Relaxed structures from a DFT study of the aqueous equilibrium [CoCl2(H2O)4] ⇌ [CoCl2(OH)(H2O)2]⁻ + H2O + H⁺

They can include metastable forms and fragments. Learned potentials proposed many of the starting structures.

A dissolved species (2 Cl, 1 Co, 8 H and 4 O atoms, quartet), relaxed in B3LYP-D4 in a continuum of water:
15
pbc="F F F"
Co 0.046 0.041 0.208
Cl 0.482 -1.463 2.015
Cl -0.395 1.531 -1.669
O -1.29 1.271 1.375
O -1.665 -1.168 -0.368
O 1.397 -1.095 -1.058
O 1.692 1.339 0.72
H -1.503 -2.125 -0.337
H 1.807 1.997 0.013
H -1.712 1.922 0.789
H 1.272 -0.881 -1.997
H -2.021 0.783 1.787
H -1.952 -0.981 -1.277
H 2.547 0.885 0.794
H 1.294 -2.059 -0.995

A dissolved species (2 Cl, 1 Co, 6 H and 3 O atoms, quartet), relaxed in B3LYP-D4 in a continuum of water:
12
pbc="F F F"
Co -0.151 -0.183 0.277
Cl -1.694 -1.643 -0.637
Cl 0.924 -0.452 2.308
O 0.685 1.244 -0.972
O -1.596 1.233 0.956
O 1.46 -1.428 -0.649
H 2.018 -1.778 0.065
H -1.505 1.462 1.896
H 0.097 1.921 -1.346
H 1.228 0.914 -1.706
H -2.511 0.92 0.856
H 1.044 -2.21 -1.048

A dissolved species (2 Cl, 1 Co, 4 H and 2 O atoms, quartet), relaxed in B3LYP-D4 in a continuum of water:
9
pbc="F F F"
Co 0.101 -0.368 -0.69
Cl -1.054 0.315 -2.511
Cl 1.549 -2.102 -0.828
O -1.302 -0.886 0.721
O 1.201 1.25 -0.049
H -1.983 -0.22 0.917
H 0.707 2.073 0.107
H 1.738 1.111 0.75
H -0.958 -1.172 1.584

A dissolved species (2 Cl, 1 Co, 8 H and 4 O atoms, quartet), relaxed in B3LYP-D4 in a continuum of water:
15
pbc="F F F"
Co 0.018 0.125 0.079
Cl 0.519 -1.319 1.945
Cl -0.473 1.557 -1.793
O -1.266 1.325 1.348
O -1.663 -1.099 -0.536
O 1.332 -1.118 -1.113
O 1.657 1.412 0.666
H -1.455 -2.045 -0.618
H 1.959 1.975 -0.065
H -2.119 1.562 0.949
H 0.944 -1.412 -1.953
H -1.486 0.854 2.169
H -1.945 -0.818 -1.423
H 2.445 0.931 0.967
H 1.535 -1.931 -0.621

A dissolved species (2 Cl, 1 Co, 6 H and 3 O atoms, quartet), relaxed in B3LYP-D4 in a continuum of water:
12
pbc="F F F"
Co -0.181 0.378 -0.701
Cl -1.718 -0.105 -2.382
Cl 0.766 2.439 -1.188
O 1.212 0.392 1.067
O 1.013 -1.289 -1.099
O -1.655 0.407 0.783
H -2.483 -0.04 0.542
H 1.483 1.311 1.228
H 1.542 -1.624 -0.356
H -1.446 0.125 1.688
H 0.583 -2.06 -1.503
H 0.884 0.066 1.92

A dissolved species (2 Cl, 1 Co, 8 H and 4 O atoms, quartet), relaxed in B3LYP-D4 in a continuum of water:
15
pbc="F F F"
Co -0.068 0.204 0.052
Cl -1.768 1.544 -0.96
Cl 1.652 -1.2 1.055
O 1.346 1.831 0.141
O 0.713 -0.294 -1.914
O -0.736 0.649 2.055
O -1.414 -1.504 0.041
H 1.319 -1.052 -1.871
H 2.216 1.485 0.401
H -1.681 0.482 2.201
H -1.901 -1.618 -0.791
H -0.931 -2.336 0.177
H 1.49 2.279 -0.709
H -0.271 0.071 2.683
H 0.033 -0.541 -2.561

A dissolved species (2 Cl, 1 Co, 8 H and 4 O atoms, quartet), relaxed in B3LYP-D4 in a continuum of water:
15
pbc="F F F"
Co -0.05 0.073 0.086
Cl 1.013 1.058 -1.851
Cl -1.076 -0.928 2.009
O -1.914 0.156 -1.013
O -0.397 2.051 0.894
O 1.849 0.075 1.139
O 0.291 -1.902 -0.745
H -1.724 0.422 -1.928
H -2.371 -0.698 -1.083
H -0.7 2.698 0.236
H -1.087 2.036 1.579
H 1.991 -0.721 1.678
H 2.609 0.121 0.537
H 0.6 -2.555 -0.096
H 0.966 -1.886 -1.443

A dissolved species with 12 outer waters (2 Cl, 1 Co, 32 H and 16 O atoms, quartet), relaxed in B3LYP-D4 in a continuum of water:
51
pbc="F F F"
Co -0.848 -0.402 -0.186
Cl -0.79 -1.918 1.843
Cl -0.897 1.229 -2.201
O -2.248 0.836 0.763
O -2.377 -1.554 -1.03
O 0.606 -1.582 -1.182
O 0.82 0.718 0.62
H -2.102 -2.458 -1.328
H 1.371 1.118 -0.097
H -2.221 1.785 0.486
H 0.414 -1.654 -2.148
H -2.166 0.841 1.753
H -2.881 -1.145 -1.774
H 1.431 0.132 1.126
H 0.649 -2.505 -0.842
O 0.283 3.244 1.649
H 0.443 2.311 1.379
H 1.027 3.74 1.23
O 2.231 -1.221 1.998
H 1.332 -1.569 2.197
H 2.614 -0.986 2.858
O -3.668 -0.136 -2.993
H -2.92 0.494 -3.005
H -3.66 -0.545 -3.873
O -1.9 3.45 -0.024
H -1.109 3.509 0.567
H -1.541 3.145 -0.877
O -0.31 2.725 4.257
H 0.491 2.472 4.74
H 0.005 3.008 3.363
O -1.937 0.646 3.453
H -1.41 -0.167 3.347
H -1.309 1.333 3.787
O 3.207 -3.55 0.789
H 2.975 -2.69 1.21
H 3.774 -3.317 0.038
O -0.115 -1.416 -3.822
H 0.61 -1.328 -4.46
H -0.395 -0.498 -3.633
O 2.281 4.375 0.109
H 3.17 4.407 0.493
H 2.294 3.599 -0.497
O 2.046 2.049 -1.429
H 2.765 1.651 -1.944
H 1.238 1.938 -1.973
O 0.619 -4.095 0.01
H 0.15 -3.678 0.76
H 1.577 -4.027 0.249
O -1.576 -4.067 -1.779
H -1.295 -4.047 -2.707
H -0.749 -4.2 -1.271

A dissolved species with 12 outer waters (2 Cl, 1 Co, 30 H and 15 O atoms, quartet), relaxed in B3LYP-D4 in a continuum of water:
48
pbc="F F F"
Co -0.362 0.356 0.939
Cl -1.756 -1.412 1.687
Cl 1.089 1.421 2.468
O -0.199 0.761 -1.061
O -1.848 1.879 1.039
O 1.191 -1.146 0.622
H 2.08 -0.731 0.524
H -1.886 2.323 1.924
H -0.363 1.717 -1.278
H 0.514 0.402 -1.671
H -2.744 1.51 0.855
H 1.056 -1.731 -0.165
O 3.617 0.153 0.851
H 3.143 0.824 1.375
H 3.996 -0.479 1.515
O 0.695 -2.687 -1.577
H 1.022 -3.597 -1.634
H -0.297 -2.746 -1.553
O 1.552 -0.312 -2.713
H 2.478 -0.122 -2.423
H 1.37 -1.237 -2.437
O -1.485 3.073 3.446
H -1.94 2.68 4.208
H -0.593 2.669 3.452
O 4.072 0.356 -1.842
H 4.77 -0.27 -2.087
H 3.993 0.284 -0.861
O -2.995 2.534 -3.159
H -3.896 2.852 -2.999
H -2.996 1.595 -2.856
O 4.399 -1.666 2.725
H 3.508 -2.084 2.832
H 4.971 -2.37 2.383
O -1.999 -2.651 -1.302
H -1.99 -2.425 -0.349
H -2.309 -1.817 -1.722
O -4.028 0.373 0.369
H -3.669 -0.369 0.897
H -4.964 0.451 0.61
O 1.803 -2.547 2.908
H 1.664 -3.494 2.76
H 1.481 -2.107 2.084
O -2.71 -0.025 -2.073
H -3.284 0.107 -1.287
H -1.814 0.217 -1.748
O -1.077 3.299 -1.296
H -1.798 3.139 -1.95
H -1.466 3.054 -0.431

A dissolved species (2 Cl, 1 Co, 3 H and 2 O atoms, charge -1, quartet), relaxed in B3LYP-D4 in a continuum of water:
8
pbc="F F F"
Co 0.481 -0.381 -0.103
Cl 1.531 -1.241 1.762
Cl 0.194 -1.898 -1.817
O 1.035 1.366 -0.637
O -1.494 -0.064 0.577
H 1.932 1.392 -1.002
H -2.106 0.271 -0.1
H -1.573 0.556 1.32

A dissolved species (2 Cl, 1 Co, 5 H and 3 O atoms, charge -1, quartet), relaxed in B3LYP-D4 in a continuum of water:
11
pbc="F F F"
Co -0.014 0.16 -0.101
Cl -1.007 -0.679 -2.054
Cl -1.38 1.395 1.355
O 0.871 1.897 -1.059
O -1.139 -1.739 0.949
O 1.646 -0.574 0.516
H 1.533 -1.415 0.983
H 1.356 2.465 -0.438
H -1.627 -1.999 0.15
H 1.52 1.663 -1.742
H -1.761 -1.175 1.44

A dissolved species (2 Cl, 1 Co, 3 H and 2 O atoms, charge -1, quartet), relaxed in B3LYP-D4 in a continuum of water:
8
pbc="F F F"
Co -0.547 -0.282 -0.319
Cl -1.312 1.144 -1.96
Cl -2.168 -0.921 1.204
O 0.435 -1.825 -0.885
O 0.788 0.958 0.738
H 1.3 -1.6 -1.26
H 1.017 0.651 1.631
H 0.486 1.875 0.852

A dissolved species (2 Cl, 1 Co, 3 H and 2 O atoms, charge -1, quartet), relaxed in B3LYP-D4 in a continuum of water:
8
pbc="F F F"
Co 0.282 0.507 -0.22
Cl 0.815 0.416 -2.463
Cl -0.524 2.552 0.482
O 1.519 -0.336 0.964
O -1.417 -0.744 -0.108
H -1.761 -0.88 0.791
H 2.37 0.122 1.023
H -1.285 -1.637 -0.469

A dissolved species (2 Cl, 1 Co, 5 H and 3 O atoms, charge -1, quartet), relaxed in B3LYP-D4 in a continuum of water:
11
pbc="F F F"
Co 0.104 -0.052 0.145
Cl 1.21 -0.076 2.208
Cl 0.481 -1.815 -1.365
O 1.683 1.203 -0.744
O -1.352 1.179 -0.167
O -1.609 -1.421 0.974
H 2.104 0.735 -1.484
H -1.577 -2.136 0.317
H -1.014 1.997 -0.559
H 2.391 1.32 -0.088
H -2.422 -0.934 0.763

A dissolved species (2 Cl, 1 Co, 3 H and 2 O atoms, charge -1, quartet), relaxed in B3LYP-D4 in a continuum of water:
8
pbc="F F F"
Co -0.059 -0.497 0.279
Cl 1.786 -1.793 -0.202
Cl -2.065 -1.563 -0.122
O 0.061 0.537 1.88
O -0.091 1.065 -1.146
H 0.096 0.001 2.686
H 0.784 1.413 -1.386
H -0.514 0.838 -1.99

A dissolved species (2 Cl, 1 Co, 3 H and 2 O atoms, charge -1, quartet), relaxed in B3LYP-D4 in a continuum of water:
8
pbc="F F F"
Co -0.152 -0.574 0.425
Cl 0.77 -0.664 2.547
Cl 0.009 -2.527 -0.789
O 1.197 0.678 -0.594
O -1.895 0.209 0.534
H 1.256 1.586 -0.252
H -2.217 0.521 -0.324
H 1.032 0.77 -1.547

A dissolved species (2 Cl, 1 Co, 3 H and 2 O atoms, charge -1, quartet), relaxed in B3LYP-D4 in a continuum of water:
8
pbc="F F F"
Co 0.483 -0.293 -0.128
Cl 1.493 -0.755 1.893
Cl 0.26 -2.14 -1.49
O 1.033 1.335 -0.962
O -1.528 0.2 0.309
H 1.965 1.333 -1.224
H -1.631 0.87 1.006
H -2.076 -0.55 0.596

A dissolved species (2 Cl, 1 Co, 3 H and 2 O atoms, charge -1, quartet), relaxed in B3LYP-D4 in a continuum of water:
8
pbc="F F F"
Co -0.703 0.038 0.238
Cl -1.294 1.963 1.382
Cl -2.213 -0.637 -1.366
O 0.914 0.717 -0.924
O -0.135 -1.296 1.487
H 1.336 0.043 -1.483
H 0.456 -1.951 1.086
H 1.638 1.123 -0.419

A dissolved species with 12 outer waters (2 Cl, 1 Co, 27 H and 14 O atoms, charge -1, quartet), relaxed in B3LYP-D4 in a continuum of water:
44
pbc="F F F"
Co -0.599 -0.597 -0.94
Cl -0.742 0.392 -3.023
Cl -2.698 -1.345 -0.246
O 0.727 -2.004 -0.775
O -0.003 0.899 0.312
H 1.604 -1.631 -0.997
H 0.171 0.603 1.258
H -0.722 1.602 0.321
O -1.999 2.574 0.113
H -1.726 3.519 0.082
H -2.585 2.423 0.878
O -0.83 4.953 -0.606
H -0.175 5.319 0.007
H -0.306 4.401 -1.24
O 0.919 -2.568 1.771
H 1.625 -3.213 1.921
H 0.88 -2.402 0.771
O 2.322 1.816 -0.766
H 1.511 1.513 -0.284
H 2.873 2.256 -0.101
O 2.478 -2.022 -3.999
H 1.774 -2.623 -3.669
H 2.73 -1.5 -3.209
O 0.574 0.004 2.73
H 0.804 -0.922 2.48
H -0.284 -0.083 3.211
O -1.908 -0.434 3.878
H -1.913 -1.332 3.47
H -2.484 0.097 3.285
O 0.559 3.317 -2.349
H 0.032 2.53 -2.597
H 1.295 2.926 -1.827
O -1.736 -2.847 2.477
H -0.768 -2.849 2.284
H -2.127 -2.498 1.651
O 0.44 -3.613 -2.853
H 0.749 -4.496 -2.603
H 0.516 -3.059 -2.017
O 3.157 -0.678 -1.601
H 2.951 0.243 -1.31
H 4.006 -0.9 -1.191
O -3.418 0.96 1.947
H -4.374 0.988 2.108
H -3.3 0.282 1.248

A dissolved species with 12 outer waters (2 Cl, 1 Co, 27 H and 14 O atoms, charge -1, quartet), relaxed in B3LYP-D4 in a continuum of water:
44
pbc="F F F"
Co -0.989 0.249 -1.131
Cl -0.923 1.339 -3.181
Cl -3.149 -0.569 -0.802
O 0.273 -1.186 -0.87
O -0.465 1.703 0.213
H 1.169 -0.819 -0.754
H -0.005 1.401 1.046
H -1.223 2.296 0.487
O 2.956 -0.501 1.64
H 2.71 -1.45 1.763
H 2.982 -0.349 0.667
O 0.652 -2.512 -3.108
H 0.743 -3.452 -2.891
H 0.457 -2.053 -2.23
O -3.657 2.569 -1.731
H -2.861 2.498 -2.292
H -3.839 1.637 -1.502
O -1.299 -0.726 3.127
H -0.54 -0.121 2.961
H -2.083 -0.227 2.811
O 1.614 2.618 -1.441
H 0.929 2.469 -0.753
H 1.119 2.456 -2.264
O 2.952 0.18 -1.022
H 3.021 -0.294 -1.885
H 2.522 1.044 -1.216
O -0.405 -2.624 1.275
H -0.781 -1.979 1.918
H -0.17 -2.078 0.471
O 0.824 0.899 2.411
H 1.123 1.62 2.984
H 1.647 0.386 2.154
O -2.635 3.121 0.834
H -3.048 2.398 1.357
H -3.049 3.043 -0.056
O 2.112 -3.081 2.135
H 1.167 -2.98 1.831
H 2.49 -3.765 1.562
O -3.473 0.738 2.063
H -3.518 0.272 1.199
H -4.344 0.61 2.469
O 3.03 -1.197 -3.423
H 2.208 -1.748 -3.364
H 3.76 -1.833 -3.462

A dissolved species with 12 outer waters (2 Cl, 1 Co, 29 H and 15 O atoms, charge -1, quartet), relaxed in B3LYP-D4 in a continuum of water:
47
pbc="F F F"
Co -0.848 0.356 0.525
Cl -2.467 0.398 -1.226
Cl -1.367 1.537 2.528
O 0.307 1.979 -0.225
O -2.077 -1.358 1.392
O 0.651 -0.909 0.468
H 0.475 -1.809 0.792
H 0.947 2.25 0.481
H -2.07 -2.132 0.764
H 0.851 1.763 -1.04
H -3.004 -1.087 1.469
O -0.952 4.34 -0.892
H -0.248 4.976 -1.09
H -0.482 3.519 -0.608
O -0.755 -2.488 3.565
H -0.173 -1.753 3.872
H -1.328 -2.059 2.889
O -1.765 -3.509 -0.208
H -0.939 -3.739 0.272
H -1.475 -3.12 -1.067
O 0.746 -0.241 4.236
H 1.477 -0.232 3.575
H 0.084 0.363 3.844
O -1.087 -2.197 -2.566
H -0.138 -1.956 -2.449
H -1.563 -1.386 -2.298
O 2.498 -0.057 2.099
H 1.837 -0.418 1.418
H 3.352 -0.473 1.914
O 0.442 -3.732 1.458
H 0.099 -3.395 2.325
H 1.092 -4.418 1.667
O 1.461 -1.312 -1.966
H 2.231 -1.899 -1.96
H 1.199 -1.174 -0.991
O -2.028 2.988 -3.051
H -2.219 2.166 -2.551
H -1.669 3.589 -2.356
O 0.175 2.283 -4.498
H -0.093 1.591 -5.12
H -0.657 2.536 -4.019
O 1.775 2.579 1.996
H 0.94 2.525 2.497
H 2.161 1.673 2.082
O 1.724 1.387 -2.398
H 1.188 1.652 -3.185
H 1.693 0.402 -2.367

A dissolved species with 12 outer waters (2 Cl, 1 Co, 29 H and 15 O atoms, charge -1, quartet), relaxed in B3LYP-D4 in a continuum of water:
47
pbc="F F F"
Co -0.834 0.161 -0.112
Cl -2.134 -0.598 -1.953
Cl -2.025 1.682 1.295
O 0.153 1.662 -1.285
O -1.691 -1.539 1.145
O 0.9 -0.55 0.487
H 0.871 -0.938 1.374
H 1.005 1.842 -0.817
H -1.613 -2.34 0.575
H 0.419 1.35 -2.195
H -2.651 -1.393 1.327
O 4.448 0.533 -1.36
H 4.822 1.254 -1.888
H 3.786 0.968 -0.761
O -5.136 -0.823 -0.916
H -4.237 -0.796 -1.31
H -5.481 -1.699 -1.149
O -1.599 3.825 -1.195
H -2.043 3.52 -0.385
H -0.923 3.123 -1.331
O 2.783 -1.056 -2.925
H 3.405 -0.523 -2.374
H 2.323 -1.65 -2.286
O 2.46 1.515 0.188
H 2.527 1.963 1.063
H 1.938 0.671 0.379
O 0.966 0.796 -3.692
H 1.645 0.107 -3.451
H 1.458 1.481 -4.17
O -4.235 -0.679 1.693
H -4.652 -0.732 0.8
H -3.821 0.206 1.71
O 1.434 -2.605 -1.035
H 1.266 -1.817 -0.418
H 2.075 -3.165 -0.572
O 0.058 -1.485 3.225
H -0.073 -2.154 3.913
H -0.678 -1.607 2.576
O 0.162 1.255 3.628
H -0.522 1.498 2.972
H 0.183 0.27 3.577
O 2.445 2.517 2.776
H 1.626 2.062 3.104
H 2.258 3.463 2.87
O -1.206 -3.471 -0.8
H -1.618 -2.825 -1.405
H -0.242 -3.279 -0.892
